Relaxed structures: Fm-3m BaS(100) on Fm-3m ZrO2(111)

5 cells of BaS(100) on 9 of ZrO2(111), with [001] along [1-21]; the film is strained by +1.2% and −2.6% in the plane and +0.5% along its normal. The learned potential PET-MAD placed the film on the substrate, for up to three pairs of terminations. DFT then relaxed up to 6 Å on each side of the interface, with the rest of the substrate held and the rest of the film rigid, and the same atoms of each slab alone.

The interface (30 Ba, 126 O, 30 S and 63 Zr atoms), relaxed in r2SCAN+rVV10:
249
Lattice="0 6.2226 0 -16.1667 -3.1113 0 0 0 51.2" pbc="T T F"
O -16.164 -1.037 6.676
O -12.571 -1.037 6.676
O -8.979 -1.037 6.676
O -5.386 -1.037 6.676
O -14.368 2.074 6.676
O -10.775 2.074 6.676
O -7.182 2.074 6.676
O -3.59 2.074 6.676
O -1.793 5.186 6.676
Zr -14.372 -0.008 7.471
Zr -10.78 -0.008 7.471
Zr -7.187 -0.008 7.471
Zr -3.594 -0.008 7.471
Zr -12.576 3.103 7.471
Zr -8.983 3.103 7.471
Zr -5.391 3.103 7.471
Zr -1.798 3.103 7.471
Zr -0.002 6.214 7.471
O -14.368 -2.076 8.211
O -16.165 1.035 8.211
O -12.572 1.035 8.211
O -8.979 1.035 8.211
O -5.387 1.035 8.211
O -1.794 1.035 8.211
O -10.776 4.146 8.211
O -7.183 4.146 8.211
O -3.591 4.146 8.211
O -14.37 -0.002 9.618
O -10.777 -0.002 9.618
O -7.184 -0.002 9.618
O -3.592 -0.002 9.618
O -12.573 3.109 9.618
O -8.981 3.109 9.618
O -5.388 3.109 9.618
O -1.796 3.109 9.618
O 0.001 6.22 9.618
Zr -14.375 -2.076 10.364
Zr -12.579 1.035 10.364
Zr -8.986 1.035 10.364
Zr -5.393 1.035 10.364
Zr -1.801 1.035 10.364
Zr -10.782 4.146 10.364
Zr -7.19 4.146 10.364
Zr -3.597 4.146 10.364
Zr -0.004 4.146 10.364
O -12.573 -1.039 11.093
O -8.981 -1.039 11.093
O -14.37 2.072 11.093
O -10.777 2.072 11.093
O -7.184 2.072 11.093
O -3.592 2.072 11.093
O 0.001 2.073 11.093
O -5.388 5.184 11.093
O -1.796 5.184 11.093
O -14.37 -2.074 12.563
O -10.778 -2.074 12.563
O -12.574 1.037 12.563
O -8.982 1.037 12.563
O -5.389 1.037 12.563
O -1.796 1.037 12.563
O -7.185 4.148 12.563
O -3.593 4.148 12.563
O 0 4.148 12.563
Zr -12.574 -1.037 13.296
Zr -8.982 -1.037 13.296
Zr -5.389 -1.037 13.296
Zr -14.37 2.074 13.296
Zr -10.778 2.074 13.296
Zr -7.185 2.074 13.296
Zr -3.593 2.074 13.296
Zr 0 2.074 13.296
Zr -1.796 5.186 13.296
O -14.37 0 14.029
O -10.778 0 14.029
O -7.185 0 14.029
O -3.593 0 14.029
O 0 0 14.029
O -12.574 3.111 14.029
O -8.982 3.111 14.029
O -5.389 3.111 14.029
O -1.796 3.111 14.029
O -12.574 -1.037 15.496
O -8.982 -1.037 15.496
O -5.389 -1.037 15.496
O -14.37 2.074 15.496
O -10.778 2.074 15.496
O -7.185 2.074 15.496
O -3.593 2.074 15.496
O 0 2.074 15.496
O -1.796 5.186 15.496
Zr -14.37 0 16.229
Zr -10.778 0 16.229
Zr -7.185 0 16.229
Zr -3.593 0 16.229
Zr 0 0 16.229
Zr -12.574 3.111 16.229
Zr -8.982 3.111 16.229
Zr -5.389 3.111 16.229
Zr -1.796 3.111 16.229
O -14.37 -2.074 16.963
O -10.778 -2.074 16.963
O -12.574 1.037 16.963
O -8.982 1.037 16.963
O -5.389 1.037 16.963
O -1.796 1.037 16.963
O -7.185 4.148 16.963
O -3.593 4.148 16.963
O 0 4.148 16.963
O -14.37 0 18.429
O -10.778 0 18.429
O -7.185 0 18.429
O -3.593 0 18.429
O 0 0 18.429
O -12.574 3.111 18.429
O -8.982 3.111 18.429
O -5.389 3.111 18.429
O -1.796 3.111 18.429
Zr -14.37 -2.074 19.163
Zr -10.778 -2.074 19.163
Zr -12.574 1.037 19.163
Zr -8.982 1.037 19.163
Zr -5.389 1.037 19.163
Zr -1.796 1.037 19.163
Zr -7.185 4.148 19.163
Zr -3.593 4.148 19.163
Zr 0 4.148 19.163
O -12.574 -1.037 19.896
O -8.982 -1.037 19.896
O -5.389 -1.037 19.896
O -14.37 2.074 19.896
O -10.778 2.074 19.896
O -7.185 2.074 19.896
O -3.593 2.074 19.896
O 0 2.074 19.896
O -1.796 5.186 19.896
O -7.186 4.058 21.311
O -3.594 4.083 21.346
O 0 4.06 21.308
O -14.318 -1.965 21.381
O -12.542 0.994 21.396
O -9.035 1.147 21.385
O -5.317 1.133 21.421
O -1.869 1.135 21.419
O -10.806 4.105 21.398
Zr -3.593 2.135 22.039
Zr -16.154 -1.055 22.131
Zr -12.57 -1.034 22.074
Zr -8.893 -1.042 22.122
Zr -5.447 -1.02 22.111
Zr -14.461 2.073 22.119
Zr -10.784 2.076 22.073
Zr -7.199 2.055 22.136
Zr -1.738 5.205 22.11
O -7.188 -0.02 22.483
O -16.165 3.096 22.48
O -3.592 -0.173 22.838
O -10.686 -0.061 22.85
O -12.669 3.054 22.845
O -14.454 0.101 22.958
O -8.892 3.213 22.971
O -5.49 3.235 22.959
O -1.693 3.238 22.954
O -3.586 2.043 24.113
O -12.607 -1.007 24.195
O -10.755 2.107 24.191
O -16.149 -1.29 24.353
O -8.77 -0.894 24.425
O -5.577 -0.804 24.396
O -7.192 1.809 24.359
O -14.585 2.21 24.414
O -1.602 5.414 24.395
Zr -10.735 0.022 24.892
Zr -3.588 0.059 24.87
Zr -12.628 3.131 24.888
Zr -5.365 3.101 25.014
Zr -1.817 3.113 25.008
Zr -14.336 0.024 25.067
Zr -9.028 3.127 25.08
Zr -7.147 0.054 25.513
Zr -0.038 0.072 25.526
O -3.59 4.197 25.567
O -10.786 -2 25.68
O -12.571 1.112 25.678
O -7.135 3.893 25.946
O -14.159 -1.995 25.989
O -9.213 1.132 25.991
O -5.132 1.234 25.969
O -2.024 1.232 25.964
O -0.046 3.899 25.95
S -6.956 0.149 28.169
S -0.229 0.149 28.185
Ba -3.59 0.392 28.385
Ba -10.149 0.304 28.529
Ba -13.198 3.413 28.527
Ba -6.84 3.318 28.579
Ba -0.339 3.316 28.58
S -13.383 0.268 28.725
S -9.96 3.382 28.722
S -3.59 3.452 28.731
S -10.007 0.284 31.745
Ba -6.825 0.261 31.737
S -3.592 0.308 31.659
Ba -0.356 0.261 31.734
S -13.339 3.395 31.745
Ba -13.28 0.281 31.776
Ba -10.068 3.394 31.775
S -6.825 3.376 31.769
Ba -3.59 3.414 31.764
S -0.356 3.376 31.77
S -13.291 0.279 34.955
Ba -10.057 0.279 34.955
S -6.824 0.279 34.955
Ba -3.591 0.279 34.955
S -0.357 0.279 34.955
Ba -13.291 3.39 34.955
S -10.057 3.39 34.955
Ba -6.824 3.39 34.955
S -3.591 3.39 34.955
Ba -0.357 3.39 34.955
Ba -13.291 0.279 38.165
S -10.057 0.279 38.165
Ba -6.824 0.279 38.165
S -3.591 0.279 38.165
Ba -0.357 0.279 38.165
S -13.291 3.39 38.165
Ba -10.057 3.39 38.165
S -6.824 3.39 38.165
Ba -3.591 3.39 38.165
S -0.357 3.39 38.165
S -13.291 0.283 41.388
Ba -10.052 0.281 41.379
S -6.824 0.283 41.388
Ba -3.585 0.281 41.379
S -0.358 0.283 41.388
Ba -13.285 3.392 41.379
S -10.058 3.394 41.388
Ba -6.819 3.392 41.379
S -3.591 3.394 41.388
Ba -0.352 3.392 41.379
Ba -13.287 0.277 44.531
S -10.053 0.279 44.52
Ba -6.82 0.277 44.531
S -3.586 0.279 44.52
Ba -0.353 0.277 44.531
S -13.286 3.39 44.52
Ba -10.053 3.388 44.531
S -6.82 3.39 44.52
Ba -3.587 3.388 44.531
S -0.353 3.39 44.52

The strained slab of Fm-3m BaS(100) alone (30 Ba and 30 S atoms), relaxed in r2SCAN+rVV10:
60
Lattice="0 6.2226 0 -16.1667 -3.1113 0 0 0 30.24" pbc="T T F"
S -13.287 0.285 7.16
Ba -10.054 0.283 7.15
S -6.82 0.285 7.16
Ba -3.588 0.283 7.15
S -0.353 0.285 7.16
Ba -13.288 3.395 7.15
S -10.053 3.397 7.16
Ba -6.821 3.394 7.15
S -3.587 3.397 7.16
Ba -0.354 3.394 7.15
Ba -13.291 0.286 10.3
S -10.059 0.288 10.292
Ba -6.824 0.286 10.3
S -3.592 0.288 10.292
Ba -0.357 0.286 10.3
S -13.292 3.399 10.292
Ba -10.058 3.397 10.3
S -6.826 3.399 10.292
Ba -3.591 3.397 10.3
S -0.359 3.399 10.292
S -13.292 0.286 13.514
Ba -10.059 0.286 13.514
S -6.825 0.286 13.514
Ba -3.592 0.286 13.514
S -0.359 0.286 13.514
Ba -13.292 3.397 13.514
S -10.059 3.397 13.514
Ba -6.825 3.397 13.514
S -3.592 3.397 13.514
Ba -0.359 3.397 13.514
Ba -13.292 0.286 16.724
S -10.059 0.286 16.724
Ba -6.825 0.286 16.724
S -3.592 0.286 16.724
Ba -0.359 0.286 16.724
S -13.292 3.397 16.724
Ba -10.059 3.397 16.724
S -6.825 3.397 16.724
Ba -3.592 3.397 16.724
S -0.359 3.397 16.724
S -13.292 0.29 19.947
Ba -10.053 0.288 19.938
S -6.826 0.29 19.947
Ba -3.586 0.288 19.938
S -0.359 0.29 19.947
Ba -13.286 3.399 19.938
S -10.059 3.401 19.947
Ba -6.82 3.399 19.938
S -3.592 3.401 19.947
Ba -0.353 3.399 19.938
Ba -13.288 0.284 23.09
S -10.054 0.286 23.08
Ba -6.821 0.284 23.09
S -3.588 0.286 23.08
Ba -0.355 0.284 23.09
S -13.288 3.397 23.08
Ba -10.055 3.395 23.09
S -6.821 3.397 23.08
Ba -3.588 3.395 23.09
S -0.354 3.397 23.08
